Relaxed structures: R-3m Bi2Te2Se(0001) on P63mc CdSe(0001)A

4 cells of Bi2Te2Se(0001) on 4 of CdSe(0001)A, with [11-20] along [11-20]; the film is strained by +0.5% and +0.5% in the plane and +0.5% along its normal. The learned potential PET-MAD placed the film on the substrate, for up to three pairs of terminations. DFT then relaxed up to 6 Å on each side of the interface, with the rest of the substrate held and the rest of the film rigid, and the same atoms of each slab alone.

The interface (24 Bi, 28 Cd, 40 Se and 24 Te atoms), relaxed in r2SCAN+rVV10:
116
Lattice="8.6569 0 0 -4.3285 7.4971 0 0 0 67.2" pbc="T T F"
Se 2.164 1.189 7.16
Se -0.056 5.033 7.163
Se 4.388 5.036 7.165
Cd 0.44 2.755 8.245
Cd 3.894 2.754 8.239
Cd 2.164 5.75 8.238
Cd -2.161 6.254 8.249
Se -0.002 2.505 10.837
Se 4.327 2.504 10.835
Se 2.164 6.253 10.833
Se -2.165 6.254 10.907
Cd 2.163 1.253 11.727
Cd 6.491 1.254 11.721
Cd -0.002 5.006 11.727
Cd 4.331 5.004 11.727
Se 2.164 1.25 14.376
Se 6.493 1.25 14.376
Se 0 4.998 14.376
Se 4.329 4.998 14.376
Cd 0 2.499 15.248
Cd 4.329 2.499 15.248
Cd -2.164 6.248 15.248
Cd 2.164 6.248 15.248
Se 0 2.499 17.901
Se 4.329 2.499 17.901
Se -2.164 6.248 17.901
Se 2.164 6.248 17.901
Cd 2.164 1.25 18.772
Cd 6.493 1.25 18.772
Cd 0 4.998 18.772
Cd 4.329 4.998 18.772
Se 2.164 1.25 21.425
Se 6.493 1.25 21.425
Se 0 4.998 21.425
Se 4.329 4.998 21.425
Cd 0 2.499 22.297
Cd 4.329 2.499 22.297
Cd -2.164 6.248 22.297
Cd 2.164 6.248 22.297
Se 0 2.499 24.949
Se 4.329 2.499 24.949
Se -2.164 6.248 24.949
Se 2.164 6.248 24.949
Cd 2.171 1.246 25.822
Cd 6.479 1.244 25.79
Cd -0.001 5.006 25.838
Cd 4.323 5 25.829
Se 6.492 1.307 28.421
Se 2.366 1.162 28.458
Se 0.02 4.977 28.484
Se 4.241 5.077 28.49
Cd 0.182 2.42 29.182
Cd 4.405 2.611 29.422
Cd -2.188 6.163 29.433
Cd 2.11 6.353 29.401
Te -1.886 3.56 31.518
Se -0.286 1.241 31.56
Te 3.343 2.893 32.24
Te 1.372 6.496 32.207
Te -2.732 6.623 32.233
Bi -0.504 4.738 33.805
Bi 1.04 1.977 33.853
Bi 3.69 5.473 33.928
Bi 5.51 1.644 33.98
Se 7.907 0.358 35.747
Se 5.811 4.062 35.676
Se 3.762 0.434 35.784
Se 1.68 4.223 35.959
Bi -0.616 2.905 37.628
Bi 3.712 2.905 37.628
Bi -2.781 6.653 37.628
Bi 1.548 6.653 37.628
Te 1.548 1.655 39.38
Te 5.876 1.655 39.38
Te -0.617 5.403 39.38
Te 3.712 5.403 39.38
Te 3.712 0.405 42.555
Te 8.04 0.405 42.555
Te 1.547 4.154 42.555
Te 5.876 4.154 42.555
Bi -0.617 2.905 44.307
Bi 3.712 2.905 44.307
Bi -2.781 6.653 44.307
Bi 1.548 6.653 44.307
Se 1.548 1.655 46.149
Se 5.876 1.655 46.149
Se -0.617 5.404 46.149
Se 3.712 5.404 46.149
Bi 3.712 0.406 47.991
Bi 8.041 0.406 47.991
Bi 1.548 4.154 47.991
Bi 5.876 4.154 47.991
Te -0.617 2.904 49.743
Te 3.712 2.904 49.743
Te -2.781 6.653 49.743
Te 1.548 6.653 49.743
Te 1.547 1.655 52.918
Te 5.876 1.655 52.918
Te -0.617 5.403 52.918
Te 3.712 5.403 52.918
Bi 3.712 0.406 54.67
Bi 8.04 0.406 54.67
Bi 1.548 4.154 54.67
Bi 5.876 4.154 54.67
Se -0.612 2.908 56.496
Se 3.716 2.908 56.496
Se -2.776 6.656 56.496
Se 1.552 6.656 56.496
Bi 1.554 1.659 58.34
Bi 5.882 1.659 58.34
Bi -0.611 5.408 58.34
Bi 3.718 5.408 58.34
Te 3.72 0.41 60.085
Te 8.049 0.41 60.085
Te 1.556 4.158 60.085
Te 5.885 4.158 60.085

The strained slab of R-3m Bi2Te2Se(0001) alone (24 Bi, 12 Se and 24 Te atoms), relaxed in r2SCAN+rVV10:
60
Lattice="8.6569 0 0 -4.3285 7.4971 0 0 0 40.96" pbc="T T F"
Te -0.757 2.861 6.547
Te 3.571 2.864 6.545
Te -2.925 6.611 6.547
Te 1.405 6.611 6.546
Bi 1.407 1.615 8.292
Bi 5.734 1.615 8.29
Bi -0.76 5.363 8.292
Bi 3.569 5.364 8.291
Se 3.575 0.367 10.134
Se 7.901 0.365 10.133
Se 1.41 4.115 10.135
Se 5.735 4.113 10.132
Bi -0.758 2.864 11.958
Bi 3.57 2.864 11.958
Bi -2.922 6.612 11.958
Bi 1.406 6.612 11.958
Te 1.406 1.614 13.71
Te 5.734 1.614 13.71
Te -0.758 5.363 13.71
Te 3.57 5.363 13.71
Te 3.57 0.364 16.885
Te 7.898 0.364 16.885
Te 1.406 4.113 16.885
Te 5.734 4.113 16.885
Bi -0.758 2.864 18.637
Bi 3.57 2.864 18.637
Bi -2.923 6.612 18.637
Bi 1.406 6.612 18.637
Se 1.406 1.614 20.479
Se 5.734 1.614 20.479
Se -0.759 5.363 20.479
Se 3.57 5.363 20.479
Bi 3.57 0.365 22.322
Bi 7.899 0.365 22.322
Bi 1.406 4.114 22.322
Bi 5.734 4.114 22.322
Te -0.758 2.864 24.073
Te 3.57 2.864 24.073
Te -2.922 6.612 24.073
Te 1.406 6.612 24.073
Te 1.406 1.614 27.248
Te 5.734 1.614 27.248
Te -0.759 5.362 27.248
Te 3.57 5.362 27.248
Bi 3.57 0.365 29
Bi 7.898 0.365 29
Bi 1.406 4.113 29
Bi 5.734 4.113 29
Se -0.754 2.867 30.826
Se 3.575 2.867 30.826
Se -2.918 6.615 30.826
Se 1.41 6.615 30.826
Bi 1.412 1.618 32.67
Bi 5.74 1.618 32.67
Bi -0.752 5.367 32.67
Bi 3.576 5.367 32.67
Te 3.579 0.369 34.416
Te 7.907 0.369 34.416
Te 1.414 4.118 34.416
Te 5.743 4.118 34.416
